Relaxed structures from a DFT study of Al on Si's site next to Pt on Si's site in Si (Fd-3m)

They can include metastable forms, forms that only their symmetry keeps from distorting, and reference structures, such as a clean host or a free molecule. Many lattices were held, and may come from another functional. Learned potentials proposed many of the starting structures, and made any amorphous part.

A supercell with the defect (1 Al, 1 Pt and 214 Si atoms, charge -1), relaxed in r2SCAN:
216
Lattice="16.3327 0 0 0 0 16.3327 0 -16.3327 0" pbc="T T T"
Si 0.673 -15.661 0.69
Si 6.115 -15.654 0.673
Si 11.558 -15.66 0.688
Si 3.403 -12.931 0.684
Si 8.842 -12.936 0.667
Si 14.289 -12.938 0.679
Si 0.681 -10.222 0.668
Si 6.122 -10.212 0.671
Si 11.565 -10.215 0.676
Si 3.398 -7.492 0.672
Si 8.843 -7.491 0.681
Si 14.286 -7.501 0.685
Si 0.672 -4.79 0.705
Si 6.12 -4.768 0.679
Si 11.562 -4.771 0.689
Si 14.27 -2.061 0.713
Si 3.398 -2.047 0.687
Si 8.836 -2.046 0.686
Si 4.766 -14.291 2.041
Si 10.203 -14.292 2.035
Si 15.649 -14.294 2.047
Si 2.043 -11.568 2.04
Si 7.49 -11.569 2.03
Si 12.93 -11.57 2.037
Si 15.653 -8.855 2.034
Si 4.766 -8.846 2.032
Si 10.21 -8.849 2.04
Si 2.043 -6.136 2.046
Si 7.485 -6.124 2.042
Si 12.93 -6.129 2.047
Si 4.766 -3.404 2.045
Si 10.204 -3.403 2.048
Si 2.04 -0.684 2.048
Si 7.482 -0.68 2.037
Si 15.648 -3.415 2.059
Si 12.916 -0.685 2.058
Si 3.405 -15.652 3.402
Si 8.852 -15.652 3.395
Si 14.286 -15.655 3.408
Si 0.68 -12.928 3.401
Si 6.133 -12.929 3.395
Si 11.565 -12.932 3.396
Si 3.404 -10.201 3.395
Si 8.847 -10.209 3.4
Si 14.288 -10.203 3.394
Si 0.679 -7.483 3.396
Si 6.123 -7.485 3.401
Si 11.568 -7.487 3.407
Si 3.401 -4.766 3.402
Si 8.845 -4.764 3.409
Si 14.286 -4.77 3.42
Si 0.677 -2.046 3.41
Si 6.132 -2.043 3.4
Si 11.561 -2.045 3.421
Si 7.505 -14.286 4.748
Si 4.772 -11.562 4.749
Si 15.653 -11.553 4.749
Si 2.047 -8.824 4.745
Si 2.043 -14.289 4.76
Si 12.924 -14.287 4.761
Si 10.213 -11.566 4.762
Si 7.489 -8.843 4.761
Si 12.935 -8.842 4.767
Si 4.768 -6.118 4.765
Si 10.212 -6.12 4.768
Si 15.656 -6.125 4.774
Si 2.045 -3.404 4.766
Si 7.491 -3.398 4.771
Si 12.934 -3.397 4.782
Si 4.779 -0.678 4.753
Si 10.204 -0.676 4.775
Si 15.653 -0.678 4.769
Si 11.576 -15.652 6.136
Si 0.682 -15.648 6.124
Si 6.153 -15.647 6.099
Si 3.412 -12.919 6.106
Si 8.855 -12.928 6.123
Si 14.289 -12.911 6.101
Si 0.682 -10.169 6.088
Si 6.128 -10.204 6.122
Si 11.573 -10.204 6.126
Si 3.404 -7.476 6.124
Si 8.849 -7.482 6.126
Si 14.291 -7.482 6.137
Si 0.679 -4.754 6.138
Si 6.127 -4.757 6.13
Si 11.57 -4.76 6.137
Si 3.419 -2.037 6.107
Si 8.847 -2.038 6.141
Si 14.298 -2.033 6.145
Si 4.802 -14.279 7.441
Si 2.054 -11.511 7.423
Si 10.211 -14.289 7.491
Si 15.645 -14.26 7.455
Si 7.496 -11.562 7.482
Si 12.931 -11.569 7.486
Si 4.771 -8.834 7.482
Si 10.215 -8.839 7.486
Si 15.655 -8.848 7.49
Si 2.043 -6.119 7.492
Si 7.493 -6.115 7.488
Si 12.939 -6.11 7.5
Si 4.76 -3.398 7.489
Si 10.22 -3.39 7.502
Si 15.675 -3.373 7.513
Si 2.068 -0.68 7.462
Si 7.478 -0.676 7.495
Si 12.958 -0.655 7.511
Si 0.69 -12.855 8.743
Si 3.438 -15.625 8.776
Si 6.132 -12.922 8.836
Si 3.409 -10.197 8.835
Si 8.851 -10.197 8.846
Si 6.135 -7.48 8.847
Si 8.847 -15.652 8.853
Si 14.318 -15.596 8.852
Si 11.561 -12.919 8.855
Si 14.296 -10.219 8.855
Si 0.679 -7.483 8.852
Si 11.573 -7.479 8.853
Si 3.412 -4.77 8.858
Si 8.849 -4.754 8.855
Si 14.299 -4.741 8.863
Si 0.74 -2.016 8.855
Si 6.101 -2.028 8.862
Si 11.593 -2.032 8.863
Si 2.077 -14.194 10.021
Si 7.479 -14.291 10.207
Si 12.927 -14.281 10.199
Si 4.781 -11.55 10.196
Si 10.201 -11.563 10.209
Si 15.668 -11.592 10.201
Si 12.933 -8.852 10.208
Si 2.043 -8.849 10.205
Si 7.496 -8.836 10.207
Si 4.771 -6.129 10.21
Si 10.21 -6.119 10.214
Si 15.652 -6.12 10.214
Si 2.05 -3.408 10.205
Si 7.475 -3.393 10.21
Si 12.947 -3.386 10.242
Si 4.72 -0.658 10.211
Si 10.213 -0.678 10.214
Al 15.763 -0.567 10.349
Si 3.399 -12.925 11.507
Si 6.107 -15.651 11.565
Si 11.583 -15.659 11.574
Pt 0.932 -15.471 11.595
Si 14.356 -13.012 11.569
Si 8.844 -12.934 11.569
Si 0.681 -10.22 11.563
Si 6.135 -10.197 11.559
Si 11.588 -10.231 11.57
Si 3.401 -7.488 11.569
Si 8.851 -7.482 11.569
Si 14.29 -7.489 11.571
Si 0.672 -4.755 11.577
Si 11.571 -4.761 11.571
Si 6.103 -4.745 11.573
Si 3.317 -1.986 11.585
Si 8.843 -2.04 11.572
Si 14.298 -2.04 11.626
Si 4.719 -14.298 12.905
Si 10.21 -14.299 12.924
Si 2.041 -11.598 12.906
Si 7.474 -11.577 12.924
Si 12.97 -11.614 12.919
Si 4.76 -8.855 12.925
Si 10.212 -8.863 12.928
Si 15.654 -8.856 12.924
Si 2.035 -6.124 12.927
Si 7.474 -6.12 12.93
Si 12.921 -6.135 12.934
Si 4.722 -3.368 12.927
Si 10.2 -3.408 12.934
Si 7.474 -0.678 12.925
Si 15.695 -14.449 12.955
Si 15.621 -3.435 12.965
Si 1.874 -0.698 13.019
Si 12.908 -0.711 12.96
Si 3.356 -15.666 14.281
Si 8.84 -15.655 14.288
Si 14.266 -15.691 14.328
Si 0.684 -12.976 14.27
Si 6.097 -12.945 14.272
Si 11.577 -12.943 14.285
Si 3.393 -10.227 14.275
Si 8.841 -10.22 14.285
Si 14.295 -10.224 14.284
Si 0.677 -7.493 14.289
Si 6.119 -7.493 14.287
Si 11.563 -7.499 14.292
Si 3.393 -4.763 14.292
Si 8.838 -4.769 14.293
Si 14.279 -4.796 14.315
Si 6.112 -2.04 14.289
Si 11.542 -2.05 14.312
Si 0.639 -2.116 14.372
Si 7.472 -14.293 15.638
Si 4.758 -11.575 15.644
Si 10.211 -11.577 15.641
Si 15.655 -11.593 15.635
Si 2.041 -8.858 15.641
Si 7.486 -8.851 15.646
Si 12.93 -8.86 15.647
Si 4.762 -6.127 15.645
Si 7.477 -3.404 15.65
Si 4.747 -0.682 15.645
Si 2.041 -14.296 15.667
Si 12.919 -14.302 15.666
Si 10.204 -6.131 15.653
Si 15.648 -6.145 15.665
Si 2.039 -3.442 15.694
Si 12.92 -3.412 15.661
Si 10.19 -0.685 15.662
Si 15.629 -0.707 15.695

A supercell with the defect (1 Pt and 215 Si atoms), relaxed in r2SCAN:
216
Lattice="16.3327 0 0 0 0 16.3327 0 -16.3327 0" pbc="T T T"
Si 0.684 -15.661 0.683
Si 11.572 -15.653 0.679
Si 6.126 -15.647 0.67
Si 3.404 -12.923 0.673
Si 8.846 -12.927 0.679
Si 14.291 -12.934 0.684
Si 0.678 -10.212 0.692
Si 6.119 -10.2 0.681
Si 11.565 -10.208 0.684
Si 3.4 -7.485 0.686
Si 8.837 -7.482 0.683
Si 14.287 -7.489 0.692
Si 0.681 -4.767 0.686
Si 6.122 -4.763 0.681
Si 11.576 -4.763 0.673
Si 3.403 -2.044 0.681
Si 8.852 -2.04 0.67
Si 14.299 -2.047 0.681
Si 4.768 -14.274 2.024
Si 10.212 -14.287 2.038
Si 15.658 -14.293 2.041
Si 7.487 -11.559 2.037
Si 12.931 -11.568 2.043
Si 10.206 -8.841 2.041
Si 7.482 -6.118 2.048
Si 4.767 -3.399 2.044
Si 10.225 -3.398 2.024
Si 2.048 -0.684 2.048
Si 7.493 -0.673 2.028
Si 12.94 -0.679 2.037
Si 2.043 -11.563 2.054
Si 4.763 -8.838 2.051
Si 15.654 -8.846 2.054
Si 2.046 -6.121 2.05
Si 12.936 -6.123 2.053
Si 15.661 -3.403 2.051
Si 14.3 -15.654 3.404
Si 3.41 -15.629 3.379
Si 8.851 -15.648 3.398
Si 0.684 -12.933 3.408
Si 6.126 -12.92 3.396
Si 11.571 -12.928 3.404
Si 3.403 -10.189 3.423
Si 8.845 -10.199 3.403
Si 14.291 -10.208 3.409
Si 0.686 -7.48 3.417
Si 6.116 -7.473 3.418
Si 11.567 -7.483 3.408
Si 3.407 -4.76 3.411
Si 8.871 -4.756 3.378
Si 14.31 -4.763 3.423
Si 0.693 -2.05 3.418
Si 6.137 -2.03 3.39
Si 11.579 -2.04 3.396
Si 7.526 -3.386 4.725
Si 4.78 -0.641 4.726
Si 2.048 -14.295 4.763
Si 7.493 -14.276 4.755
Si 12.939 -14.288 4.761
Si 4.764 -11.566 4.765
Si 10.211 -11.56 4.761
Si 15.657 -11.568 4.766
Si 2.043 -8.817 4.8
Si 7.482 -8.839 4.768
Si 12.931 -8.842 4.766
Si 4.767 -6.1 4.79
Si 10.204 -6.119 4.763
Si 15.682 -6.123 4.8
Si 2.067 -3.4 4.79
Si 12.933 -3.403 4.765
Si 10.223 -0.673 4.755
Si 15.66 -0.685 4.768
Si 0.691 -15.662 6.13
Si 6.138 -15.637 6.113
Si 11.579 -15.646 6.123
Si 3.403 -12.93 6.125
Si 8.853 -12.92 6.123
Si 14.296 -12.931 6.129
Si 0.681 -10.206 6.135
Si 6.122 -10.205 6.126
Si 11.569 -10.203 6.129
Si 8.837 -7.476 6.13
Si 14.293 -7.485 6.135
Si 11.569 -4.763 6.125
Si 6.17 -4.72 6.085
Si 3.446 -1.998 6.086
Si 8.863 -2.028 6.113
Si 14.294 -2.044 6.126
Si 3.405 -7.436 6.189
Si 0.73 -4.761 6.189
Si 4.877 -3.292 7.412
Si 4.768 -14.291 7.481
Si 10.228 -14.271 7.48
Si 15.659 -14.298 7.485
Si 2.041 -11.573 7.489
Si 7.483 -11.565 7.485
Si 12.928 -11.571 7.486
Si 15.626 -8.873 7.491
Si 4.757 -8.85 7.492
Si 10.201 -8.84 7.485
Si 7.471 -6.101 7.479
Si 12.926 -6.125 7.489
Si 10.208 -3.398 7.481
Si 15.649 -3.409 7.492
Si 2.065 -0.696 7.479
Si 12.934 -0.683 7.485
Si 7.538 -0.629 7.469
Si 2.03 -6.136 7.658
Pt 3.498 -4.666 8.721
Si 3.408 -15.656 8.843
Si 14.309 -15.672 8.845
Si 8.878 -15.621 8.841
Si 0.68 -12.936 8.85
Si 6.124 -12.93 8.847
Si 11.575 -12.924 8.846
Si 8.827 -10.19 8.844
Si 11.563 -7.487 8.85
Si 6.07 -7.437 8.835
Si 8.843 -4.758 8.843
Si 0.729 -2.096 8.836
Si 6.189 -1.977 8.812
Si 11.569 -2.042 8.847
Si 3.394 -10.212 8.854
Si 14.276 -10.223 8.856
Si 0.632 -7.534 8.881
Si 14.287 -4.772 8.855
Si 2.046 -14.298 10.205
Si 7.486 -14.293 10.203
Si 12.936 -14.304 10.207
Si 4.76 -11.572 10.208
Si 10.195 -11.563 10.207
Si 15.644 -11.583 10.211
Si 2.019 -8.877 10.228
Si 12.916 -8.855 10.211
Si 7.452 -8.817 10.205
Si 4.61 -6.109 10.183
Si 10.201 -6.121 10.205
Si 15.621 -6.147 10.228
Si 2.054 -3.557 10.185
Si 7.473 -3.393 10.186
Si 12.926 -3.406 10.208
Si 4.772 -0.694 10.186
Si 10.206 -0.68 10.203
Si 15.682 -0.714 10.206
Si 6.066 -4.754 11.512
Si 3.411 -2.101 11.512
Si 0.687 -15.665 11.563
Si 6.12 -15.66 11.561
Si 11.569 -15.659 11.567
Si 3.4 -12.936 11.571
Si 8.84 -12.93 11.567
Si 14.287 -12.943 11.573
Si 0.665 -10.233 11.586
Si 6.113 -10.202 11.566
Si 11.556 -10.212 11.573
Si 3.37 -7.509 11.586
Si 8.834 -7.479 11.563
Si 14.266 -7.502 11.586
Si 0.656 -4.796 11.588
Si 11.563 -4.767 11.571
Si 14.297 -2.053 11.567
Si 8.839 -2.046 11.561
Si 4.765 -14.297 12.925
Si 10.207 -14.291 12.924
Si 15.654 -14.304 12.929
Si 2.038 -11.582 12.939
Si 7.481 -11.565 12.926
Si 12.925 -11.574 12.931
Si 4.754 -8.856 12.938
Si 15.643 -8.856 12.939
Si 10.195 -8.845 12.929
Si 7.45 -6.12 12.897
Si 12.917 -6.128 12.939
Si 4.758 -3.408 12.928
Si 10.202 -3.402 12.925
Si 15.642 -3.412 12.939
Si 2.046 -0.717 12.897
Si 7.483 -0.683 12.924
Si 12.934 -0.685 12.926
Si 2.022 -6.144 12.952
Si 3.405 -15.673 14.272
Si 8.846 -15.653 14.284
Si 14.292 -15.66 14.292
Si 0.678 -12.943 14.297
Si 6.12 -12.928 14.287
Si 11.565 -12.934 14.292
Si 3.394 -10.213 14.297
Si 8.838 -10.207 14.292
Si 14.283 -10.216 14.299
Si 0.667 -7.5 14.311
Si 6.112 -7.482 14.284
Si 11.556 -7.489 14.297
Si 3.395 -4.771 14.29
Si 8.826 -4.761 14.272
Si 14.285 -4.772 14.297
Si 0.684 -2.054 14.284
Si 6.122 -2.044 14.286
Si 11.571 -2.046 14.287
Si 2.043 -14.305 15.647
Si 7.488 -14.287 15.644
Si 7.479 -8.84 15.649
Si 10.194 -6.123 15.647
Si 7.482 -3.402 15.649
Si 4.764 -0.684 15.649
Si 10.212 -0.679 15.644
Si 15.659 -0.687 15.649
Si 12.932 -14.293 15.651
Si 4.762 -11.564 15.65
Si 10.206 -11.567 15.65
Si 15.651 -11.574 15.658
Si 2.038 -8.853 15.664
Si 12.925 -8.848 15.658
Si 4.759 -6.124 15.654
Si 15.646 -6.128 15.664
Si 2.042 -3.407 15.654
Si 12.934 -3.404 15.65
